Crystal record: FrInSe2 (R-3m)

FrInSe2 was derived from FrLuSe2 (R-3m; itself a constructed crystal) by replacing Lu by In.

Method
The geometry is from r2SCAN (our DFT code, 500 eV cutoff) under symmetry constraints. Values from the hybrid HSE06 (VASP), PBEsol (our DFT code) and PBEsol+SOC (VASP) follow a separate relaxation.

Computing times, on virtual CPUs of a shared AMD EPYC server
Method | k-points | One run
r2SCAN (our DFT code) | 8×8×8 | 61 s on 1 CPU
PBEsol (our DFT code) | 8×8×8 | 39 s on 1 CPU
PBEsol+SOC (VASP) | 8×8×8 | not given
r2SCAN+D3(BJ)-ATM (our DFT code) | 8×8×8 | 26 s on 1 CPU
MS0 (VASP) | 8×8×8 | not given
HISS (our DFT code) | 4×4×4 | 53 s on 1 CPU
HSE06 (VASP) | 4×4×4 | not given
One run is the wall time to compute the 4-atom cell from scratch, at fixed geometry with those k-points, plus any analysis of its bands, orbitals and charges, which differs between methods. Semilocal runs correct the energies, forces and stresses of HISS (our DFT code) and HSE06 (VASP) for a coarse k-mesh, and a single run's time leaves them out.

The HSE06 k-mesh is coarse, which can put its gap about 0.05 eV off.

Structure
data_FrInSe2
_symmetry_space_group_name_H-M 'R-3m'
_symmetry_Int_Tables_number 166
_cell_length_a 4.15
_cell_length_b 4.15
_cell_length_c 25.346
_cell_angle_alpha 90
_cell_angle_beta 90
_cell_angle_gamma 120
loop_
_atom_site_label
_atom_site_fract_x
_atom_site_fract_y
_atom_site_fract_z
Se1 0 0 0.225
In1 0 0 0.5
Fr1 0 0 0

In has 6 Se at 2.81 Å.

Properties
Band gap (eV): r2SCAN gives 1.36, HSE06 gives 1.68, PBEsol gives 0.85, PBEsol+SOC gives 0.74
Formation energy (eV/atom): r2SCAN gives −0.973, HSE06 gives −0.873, PBEsol gives −0.776
Volume per atom (Å³): r2SCAN gives 31.50, HSE06 gives 31.27, PBEsol gives 30.48, PBEsol+SOC gives 30.47
Mean static permittivity: r2SCAN gives 15.1
Bulk modulus (GPa): PBEsol gives 38
Harmonic-mean electron mass (m_e): r2SCAN gives 0.140, HSE06 gives 0.137, PBEsol gives 0.102
Harmonic-mean hole mass (m_e): r2SCAN gives 0.61, HSE06 gives 0.58, PBEsol gives 0.55
Long-wavelength refractive index: r2SCAN gives 2.54
Shear modulus (GPa): PBEsol gives 17
Debye temperature from elasticity (K): PBEsol gives 171
Highest TO phonon at Γ (cm⁻¹): r2SCAN gives 179, PBEsol gives 177

In r2SCAN the valence edge is mainly Se p.

Stability
At 0 K, r2SCAN finds no imaginary vibration at the zone centre.